Relaxed surfaces of LaBaSnAlO6 (F-43m)

Miller indices refer to the conventional cell with roughly a = 7.9 Å. A slab's termination, or an adsorbate's site, needn't be the most stable one. Unless it was free, the lattice is the bulk crystal's, which may come from another functional.

A (311) slab (5 Al, 5 Ba, 5 La, 30 O and 5 Sn atoms), relaxed in r2SCAN with the first 16 atoms held:
50
Lattice="5.6048 0 0 -2.8024 9.2946 0 0 0 27.7495" pbc="T T F"
Sn 0 5.07 12.063
O 2.802 1.718 12.602
Ba 0 1.69 12.66
O -1.447 6.379 12.68
O 1.447 6.379 12.68
Al 2.802 7.605 13.258
O -1.447 8.831 13.836
O 1.447 8.831 13.836
O 0 4.197 13.914
La 2.802 4.225 13.855
Sn 2.802 0.845 14.453
O 2.802 6.787 14.992
O 1.355 2.154 15.07
O 4.249 2.154 15.07
Ba 0 6.76 15.05
Al 0 3.38 15.648
O 0.225 5.54 7.834
Al -0.002 6.994 8.726
O -1.503 7.907 8.911
La 0.325 3.631 8.986
O 2.524 3.438 9.143
O 1.259 8.129 9.213
Sn -2.747 9.274 9.699
O 4.514 1.602 10.062
Ba 2.806 5.875 10.159
O 1.687 1.04 10.345
O -0.047 6.106 10.326
Al 2.862 2.532 10.697
O 1.347 3.727 11.422
O 4.026 3.837 11.542
O 2.748 8.438 11.543
La 0.01 8.473 11.513
La 2.737 9.226 16.15
O -1.347 4.597 16.257
O 1.342 4.579 16.327
O 2.917 0.071 16.395
Sn 2.805 5.937 16.854
O -0.016 2.387 17.319
O 1.374 7.282 17.424
O -1.458 7.433 17.356
Ba 2.806 2.542 17.454
Al -0.006 8.396 18.156
La -0.063 5.173 18.585
O 2.983 5.161 18.729
O 4.233 0.275 18.846
O 1.507 0.366 18.878
Sn 0.026 1.61 19.151
O -0.053 7.166 19.611
Ba 2.818 7.478 19.881
O 0.058 3.281 20.08

A (110) slab (4 Al, 4 Ba, 4 La, 24 O and 4 Sn atoms), relaxed in r2SCAN with the first 16 atoms held:
40
Lattice="5.6048 0 0 0 7.9264 0 0 0 27.1014" pbc="T T F"
Al 2.802 0 12.149
O 2.802 1.917 12.149
La 0 1.982 12.149
Sn 2.802 3.963 12.149
Ba 0 5.945 12.149
O 2.802 6.01 12.149
O 1.447 0 13.505
O 4.158 0 13.505
O 1.355 3.963 13.597
O 4.249 3.963 13.597
Sn 0 0 14.952
O 0 2.046 14.952
Ba 2.802 1.982 14.952
Al 0 3.963 14.952
O 0 5.88 14.952
La 2.802 5.945 14.952
O 1.56 7.789 8.06
O 4.045 7.789 8.06
Ba 2.802 1.961 8.97
O 0 2.26 9.06
Sn 0 0.057 9.185
O 0 5.616 9.175
La 2.802 6.357 9.222
Al 0 3.938 9.662
O 1.38 3.826 10.729
O 4.224 3.826 10.729
O 1.403 0.072 10.775
O 4.202 0.072 10.775
O 1.399 4.035 16.326
O 4.206 4.035 16.326
O 1.422 7.789 16.372
O 4.183 7.789 16.372
Al 2.802 7.901 17.439
O 2.802 1.653 17.927
La 0 2.394 17.879
Sn 2.802 4.02 17.916
O 2.802 6.224 18.042
Ba 0 5.924 18.131
O 1.242 3.826 19.041
O 4.363 3.826 19.041

A (311) slab (5 Al, 5 Ba, 5 La, 30 O and 5 Sn atoms), relaxed in r2SCAN with the first 20 atoms held:
50
Lattice="5.6048 0 0 -2.8024 9.2946 0 0 0 27.2107" pbc="T T F"
Al 2.802 7.605 11.485
O 0 4.197 12.141
La 2.802 4.225 12.082
O -1.447 8.831 12.063
O 1.447 8.831 12.063
Sn 2.802 0.845 12.68
O 2.802 6.787 13.219
O 1.355 2.154 13.297
O 4.249 2.154 13.297
Ba 0 6.76 13.277
Al 0 3.38 13.875
La 0 0 14.472
O -1.355 4.606 14.453
O 1.355 4.606 14.453
O 0 9.267 14.531
Sn 2.802 5.915 15.07
O 0 2.563 15.609
Ba 2.802 2.535 15.667
O -1.355 7.224 15.687
O 1.355 7.224 15.687
Sn 0 0.281 7.835
Ba 2.802 5.927 8.481
O 0 6.42 8.604
O 1.546 1.24 8.677
O 4.059 1.24 8.677
Al 2.802 2.458 9.285
O 1.534 3.832 9.613
O 4.071 3.832 9.613
O 2.802 8.345 9.593
La 0 8.396 9.814
Sn 0 5.073 10.195
Ba 0 1.746 10.885
O -1.473 6.358 10.918
O 1.473 6.358 10.918
O 2.802 1.863 10.964
Al 0 8.427 16.221
O 1.441 0.403 16.769
O 4.164 0.403 16.769
O 2.802 4.987 16.861
La 0 5.358 17.411
Sn 0 1.722 17.51
O 0 7.808 18.023
O 1.56 2.825 18.216
O 4.045 2.825 18.216
Ba 2.802 7.535 18.271
Al 2.802 4.176 18.487
La 2.802 0.729 18.851
O -1.544 5.302 19.13
O 1.544 5.302 19.13
O 0 0.609 19.211

A (211) slab (7 Al, 7 Ba, 7 La, 42 O and 7 Sn atoms), relaxed in r2SCAN with the first 26 atoms held:
70
Lattice="5.6048 0 0 0 13.729 0 0 0 27.1788" pbc="T T F"
O 2.802 1.182 11.918
Ba 0 1.144 11.971
Sn 0 4.576 11.971
La 0 8.009 11.971
O 2.802 7.971 12.024
Al 0 11.441 11.971
O 1.447 5.758 12.807
O 4.158 5.758 12.807
O 1.355 12.547 12.754
O 4.249 12.547 12.754
O 0 10.334 13.536
Sn 2.802 0 13.589
O 0 3.395 13.642
La 2.802 3.432 13.589
Al 2.802 6.864 13.589
Ba 2.802 10.297 13.589
O 1.355 1.182 14.425
O 4.249 1.182 14.425
O 1.447 7.971 14.372
O 4.158 7.971 14.372
Al 0 2.288 15.207
Ba 0 5.72 15.207
O 2.802 5.758 15.154
Sn 0 9.153 15.207
La 0 12.585 15.207
O 2.802 12.547 15.26
O 0.01 12.689 7.321
O 0.09 5.761 7.794
Ba 0.04 10.409 8.467
La 0.312 3.729 8.676
Sn 5.481 0.112 8.798
O 2.507 3.547 8.851
Al 0.065 6.975 8.994
O 2.811 10.752 8.956
O 1.416 8.015 9.389
O 3.81 0.896 9.49
O 1.155 1.4 9.519
O 4.346 8.032 9.503
Al 2.767 2.335 10.235
Ba 2.876 5.728 10.28
Sn 2.818 9.196 10.281
O 0.077 12.502 10.328
O 0.085 5.858 10.4
La 2.789 12.456 10.514
O 4.322 3.373 10.9
O 1.297 10.251 11.217
O 4.245 10.348 11.226
O 1.598 3.445 11.335
O 1.444 3.344 15.956
O 4.34 3.451 16.015
O 4.395 10.613 15.999
O 1.547 10.22 16.108
Ba 2.78 1.156 16.811
O 5.586 1.195 16.786
Sn 2.811 4.62 16.899
O 5.344 8.026 16.883
Al 2.896 11.358 16.895
La 2.726 8.168 17.136
O 1.358 12.458 17.601
O 1.136 5.465 17.697
O 4.096 12.642 17.737
O 4.124 5.942 17.943
Al 0.071 6.799 18.156
O 3.04 10.063 18.218
La 5.43 3.367 18.307
O 3.151 3.295 18.395
Sn 0.012 13.666 18.365
Ba 0.124 10.164 18.673
O 1.052 7.867 19.072
O 0.17 1.377 19.598

A (210) slab (6 Al, 6 Ba, 6 La, 36 O and 6 Sn atoms), relaxed in r2SCAN with the first 30 atoms held:
60
Lattice="7.9264 0 0 -3.9632 8.862 0 0 0 27.4076" pbc="T T F"
O 0 4.46 11.445
Al 0 0 11.503
O 1.917 0 11.503
Sn 3.963 0 11.503
O 6.01 0 11.503
O 3.963 4.402 11.561
O 0 1.714 12.36
O 3.963 1.83 12.418
Ba -1.982 6.203 12.389
La 1.982 6.203 12.389
O 3.963 8.005 13.217
Sn 0 3.545 13.275
O 2.046 3.545 13.275
Al 3.963 3.545 13.275
O 5.88 3.545 13.275
O 0 7.947 13.333
O 3.963 5.259 14.132
La 1.982 0.886 14.161
Ba 5.945 0.886 14.161
O 0 5.375 14.19
O 3.963 2.688 14.99
O -1.917 7.09 15.048
Al 0 7.09 15.048
O 1.917 7.09 15.048
Sn 3.963 7.09 15.048
O 0 2.63 15.106
La -1.982 4.431 15.934
Ba 1.982 4.431 15.934
O 0 8.804 15.905
O 0 0.058 15.963
O 4.137 6.717 8.059
Ba 2.056 8.118 8.825
O 4.285 3.436 9.083
La -2.182 7.982 9.131
O 1.747 5.234 9.441
Sn 3.945 5.313 9.487
O -1.63 5.48 9.488
O 3.847 0.712 9.612
O 0.111 0.654 9.684
Al 0.056 5.437 9.99
Ba 1.987 2.618 10.469
O 0.203 7.043 10.629
O 3.879 7.01 10.708
La 5.66 2.723 10.762
O 1.863 1.683 16.725
Al -0.014 1.831 16.672
O 6.096 1.685 16.814
O -0.053 6.194 16.755
Sn 3.986 1.756 16.921
O 4.091 6.238 16.859
O 4.127 3.651 17.449
O -0.094 3.516 17.629
La 1.603 7.909 17.793
Ba -1.95 8.028 17.995
Al 3.999 5.157 18.285
O 4.107 0.604 18.518
Sn -0.057 5.217 18.619
O 2.282 5.482 18.63
O -2.184 5.381 18.696
O 0.105 6.958 19.412
